Relaxed crystal structures

CsBaLaF6 (I4mm), relaxed in r2SCAN:
{"group": "I4mm", "cell": {"a": 4.205, "c": 20.431}, "sites": [["La", "2a", 0, 0, 0], ["Ba", "2a", 0, 0, 0.6627], ["Cs", "2a", 0, 0, 0.3252], ["F", "4b", 0, 0.5, 0.0688], ["F", "4b", 0, 0.5, 0.2291], ["F", "4b", 0, 0.5, 0.4409]]}

TlBaLaF6 (P-6), relaxed in r2SCAN:
{"group": "P-6", "cell": {"a": 6.754, "c": 3.875}, "sites": [["La", "1a", 0, 0, 0], ["Tl", "1d", "1/3", "2/3", 0.5], ["Ba", "1f", "2/3", "1/3", 0.5], ["F", "3j", 0.6594, 0.0448, 0], ["F", "3k", 0.2298, -0.0051, 0.5]]}

TlBaLaF6 (I4mm), relaxed in PBEsol:
{"group": "I4mm", "cell": {"a": 4.159, "c": 19.652}, "sites": [["La", "2a", 0, 0, 0], ["Ba", "2a", 0, 0, 0.6665], ["Tl", "2a", 0, 0, 0.3208], ["F", "4b", 0, 0.5, 0.075], ["F", "4b", 0, 0.5, 0.2385], ["F", "4b", 0, 0.5, 0.4424]]}

TlRaLaF6 (I4mm), relaxed in r2SCAN:
{"group": "I4mm", "cell": {"a": 4.216, "c": 20.124}, "sites": [["La", "2a", 0, 0, 0], ["Ra", "2a", 0, 0, 0.6689], ["Tl", "2a", 0, 0, 0.3251], ["F", "4b", 0, 0.5, 0.074], ["F", "4b", 0, 0.5, 0.2449], ["F", "4b", 0, 0.5, 0.4441]]}

TlPbLaF6 (P3), relaxed in PBEsol:
{"group": "P3", "cell": {"a": 6.618, "c": 3.79}, "sites": [["La", "1a", 0, 0, 0], ["Tl", "1b", "1/3", "2/3", 0.5596], ["Pb", "1c", "2/3", "1/3", 0.4667], ["F", "3d", 0.6551, 0.0514, 0.0037], ["F", "3d", 0.2363, 0.0011, 0.4985]]}

CsLaF4 (P4/mmm), relaxed in r2SCAN:
{"group": "P4/mmm", "cell": {"a": 4.111, "c": 7.003}, "sites": [["La", "1a", 0, 0, 0], ["Cs", "1d", 0.5, 0.5, 0.5], ["F", "4i", 0, 0.5, 0.19]]}
